Relaxed structures: I4/mmm TiH2(101) on Fm-3m Cu(100)

8 cells of TiH2(101) on 10 of Cu(100), with [10-1] along [011]; the film is strained by −1.2% and −3.9% in the plane and +2.4% along its normal. The learned potential PET-MAD placed the film on the substrate, for up to three pairs of terminations. DFT then relaxed up to 6 Å on each side of the interface, with the rest of the substrate held and the rest of the film rigid, and the same atoms of each slab alone.

The interface (70 Cu, 64 H and 32 Ti atoms), relaxed in r2SCAN+rVV10:
166
Lattice="5.0479 0 0 0 12.6197 0 0 0 34.56" pbc="T T F"
Cu 0 2.523 6.593
Cu 2.524 2.523 6.593
Cu 0 5.047 6.593
Cu 2.524 5.047 6.593
Cu 0 7.571 6.593
Cu 2.524 7.571 6.593
Cu 0 10.095 6.593
Cu 2.524 10.095 6.593
Cu 0 12.618 6.593
Cu 2.524 12.618 6.593
Cu 1.261 1.261 8.311
Cu 3.785 1.261 8.311
Cu 1.261 3.784 8.311
Cu 3.785 3.784 8.311
Cu 1.261 6.308 8.311
Cu 3.785 6.308 8.311
Cu 1.261 8.832 8.311
Cu 3.785 8.832 8.311
Cu 1.261 11.356 8.311
Cu 3.785 11.356 8.311
Cu 0.001 0.001 10.089
Cu 2.525 0.001 10.089
Cu 0.001 2.525 10.089
Cu 2.525 2.525 10.089
Cu 0.001 5.049 10.089
Cu 2.525 5.049 10.089
Cu 0.001 7.573 10.089
Cu 2.525 7.573 10.089
Cu 0.001 10.097 10.089
Cu 2.525 10.097 10.089
Cu 1.262 1.262 11.843
Cu 3.786 1.262 11.843
Cu 1.262 3.786 11.843
Cu 3.786 3.786 11.843
Cu 1.262 6.31 11.843
Cu 3.786 6.31 11.843
Cu 1.262 8.834 11.843
Cu 3.786 8.834 11.843
Cu 1.262 11.358 11.843
Cu 3.786 11.358 11.843
Cu 2.528 0 13.606
Cu 5.045 -0.001 13.602
Cu 0 2.527 13.603
Cu 2.528 2.525 13.606
Cu 0.004 5.047 13.606
Cu 2.524 5.045 13.603
Cu 0.004 7.572 13.606
Cu 2.521 7.573 13.602
Cu 0.002 10.094 13.604
Cu 2.526 10.098 13.605
Cu 1.26 1.268 15.349
Cu 3.784 6.305 15.348
Cu 3.788 1.257 15.387
Cu 1.269 3.802 15.377
Cu 3.793 3.77 15.376
Cu 1.264 6.314 15.387
Cu 1.266 8.821 15.384
Cu 3.788 8.848 15.361
Cu 1.263 11.345 15.359
Cu 3.79 11.37 15.384
Cu 0.016 0.002 17.127
Cu 2.474 0.003 17.144
Cu 0.022 2.523 17.135
Cu 2.509 2.513 17.148
Cu 2.546 5.049 17.134
Cu 5.029 5.059 17.149
Cu 2.54 7.569 17.128
Cu 5 7.568 17.145
Cu 0.011 10.093 17.142
Cu 2.533 10.1 17.143
H 2.94 1.466 18.683
H 0.415 6.149 18.679
H 0.415 9.37 18.73
H 2.939 10.861 18.724
H 0.407 2.981 18.767
H 2.929 4.627 18.771
H 2.919 7.734 18.789
H 0.394 12.493 18.791
Ti 1.241 1.424 19.428
Ti 3.765 6.183 19.427
Ti 3.753 9.293 19.438
Ti 1.231 10.936 19.437
Ti 3.739 3.049 19.451
Ti 1.213 4.564 19.453
Ti 1.201 7.762 19.458
Ti 3.724 12.471 19.458
H 4.532 1.444 20.135
H 2.008 6.168 20.135
H 2.009 9.338 20.142
H 4.533 10.893 20.141
H 2.01 3.003 20.153
H 4.534 4.608 20.154
H 4.532 7.741 20.16
H 2.008 12.487 20.16
H 1.21 1.438 21.367
H 3.737 3.016 21.38
H 1.213 4.594 21.381
H 3.734 6.171 21.367
H 1.214 7.748 21.384
H 3.735 9.326 21.372
H 1.211 10.904 21.371
H 3.738 12.482 21.384
Ti 4.531 1.439 22.082
Ti 2.006 3.015 22.08
Ti 4.53 4.596 22.08
Ti 2.007 6.171 22.082
Ti 4.53 7.748 22.079
Ti 2.006 9.328 22.08
Ti 4.53 10.902 22.08
Ti 2.006 12.482 22.079
H 2.789 1.438 22.771
H 0.265 3.018 22.771
H 2.789 4.593 22.771
H 0.265 6.172 22.771
H 2.789 7.75 22.77
H 0.265 9.325 22.771
H 2.789 10.905 22.771
H 0.265 12.48 22.77
H 4.479 1.439 24.012
H 1.955 3.016 24.012
H 4.479 4.593 24.012
H 1.955 6.171 24.012
H 4.479 7.748 24.012
H 1.955 9.326 24.012
H 4.479 10.903 24.012
H 1.955 12.481 24.012
Ti 2.731 1.44 24.693
Ti 0.207 3.018 24.693
Ti 2.731 4.595 24.693
Ti 0.207 6.173 24.693
Ti 2.731 7.75 24.693
Ti 0.207 9.328 24.693
Ti 2.731 10.905 24.693
Ti 0.207 12.482 24.693
H 0.983 1.439 25.4
H 3.507 3.016 25.4
H 0.983 4.594 25.4
H 3.507 6.171 25.4
H 0.983 7.749 25.4
H 3.507 9.326 25.4
H 0.983 10.904 25.4
H 3.507 12.481 25.4
H 2.654 1.439 26.609
H 0.13 3.017 26.609
H 2.654 4.594 26.609
H 0.13 6.172 26.609
H 2.654 7.749 26.609
H 0.13 9.327 26.609
H 2.654 10.904 26.609
H 0.13 12.482 26.609
Ti 0.91 1.439 27.25
Ti 3.434 3.016 27.25
Ti 0.91 4.594 27.25
Ti 3.434 6.171 27.25
Ti 0.91 7.749 27.25
Ti 3.434 9.326 27.25
Ti 0.91 10.903 27.25
Ti 3.434 12.481 27.25
H 4.241 1.442 28.068
H 1.717 3.02 28.068
H 4.241 4.597 28.068
H 1.717 6.175 28.068
H 4.241 7.752 28.068
H 1.717 9.33 28.068
H 4.241 10.907 28.068
H 1.717 12.485 28.068

The strained slab of I4/mmm TiH2(101) alone (64 H and 32 Ti atoms), relaxed in r2SCAN+rVV10:
96
Lattice="5.0479 0 0 0 12.6197 0 0 0 22.4" pbc="T T F"
H 3.03 1.444 6.385
H 0.507 3.022 6.385
H 3.03 4.599 6.385
H 0.506 6.177 6.385
H 3.03 7.754 6.385
H 0.506 9.332 6.385
H 3.03 10.909 6.385
H 0.506 12.487 6.385
Ti 1.314 1.444 7.27
Ti 3.838 3.022 7.27
Ti 1.314 4.599 7.27
Ti 3.838 6.177 7.27
Ti 1.314 7.754 7.27
Ti 3.838 9.332 7.27
Ti 1.314 10.909 7.27
Ti 3.838 12.487 7.27
H 4.617 1.444 7.916
H 2.093 3.022 7.916
H 4.617 4.599 7.916
H 2.093 6.177 7.916
H 4.617 7.754 7.916
H 2.093 9.332 7.916
H 4.617 10.909 7.916
H 2.093 12.487 7.916
H 1.244 1.444 9.153
H 3.768 3.022 9.153
H 1.244 4.599 9.153
H 3.768 6.177 9.153
H 1.244 7.754 9.154
H 3.768 9.332 9.154
H 1.244 10.909 9.154
H 3.768 12.487 9.154
Ti 4.549 1.444 9.883
Ti 2.025 3.022 9.883
Ti 4.549 4.599 9.883
Ti 2.025 6.177 9.883
Ti 4.549 7.754 9.883
Ti 2.025 9.332 9.883
Ti 4.549 10.909 9.883
Ti 2.025 12.487 9.883
H 2.804 1.444 10.572
H 0.28 3.022 10.572
H 2.804 4.599 10.572
H 0.28 6.177 10.572
H 2.803 7.755 10.572
H 0.279 9.332 10.572
H 2.803 10.909 10.572
H 0.279 12.487 10.572
H 4.45 1.444 11.811
H 1.926 3.021 11.811
H 4.45 4.599 11.811
H 1.926 6.176 11.811
H 4.45 7.754 11.811
H 1.926 9.331 11.811
H 4.45 10.909 11.811
H 1.926 12.486 11.811
Ti 2.702 1.446 12.492
Ti 0.178 3.023 12.492
Ti 2.702 4.6 12.492
Ti 0.178 6.178 12.492
Ti 2.702 7.755 12.492
Ti 0.178 9.333 12.492
Ti 2.702 10.91 12.492
Ti 0.178 12.488 12.492
H 0.954 1.444 13.199
H 3.478 3.022 13.199
H 0.954 4.599 13.199
H 3.478 6.176 13.199
H 0.954 7.754 13.199
H 3.478 9.331 13.199
H 0.954 10.909 13.199
H 3.478 12.486 13.199
H 2.625 1.444 14.408
H 0.101 3.022 14.408
H 2.625 4.599 14.408
H 0.101 6.177 14.408
H 2.625 7.754 14.408
H 0.101 9.332 14.408
H 2.625 10.909 14.408
H 0.101 12.487 14.408
Ti 0.881 1.444 15.049
Ti 3.405 3.021 15.049
Ti 0.881 4.599 15.049
Ti 3.405 6.176 15.049
Ti 0.881 7.754 15.049
Ti 3.405 9.331 15.049
Ti 0.881 10.909 15.049
Ti 3.405 12.486 15.049
H 4.212 1.448 15.867
H 1.688 3.025 15.867
H 4.212 4.603 15.867
H 1.688 6.18 15.867
H 4.212 7.758 15.867
H 1.688 9.335 15.867
H 4.212 10.912 15.867
H 1.688 12.49 15.867
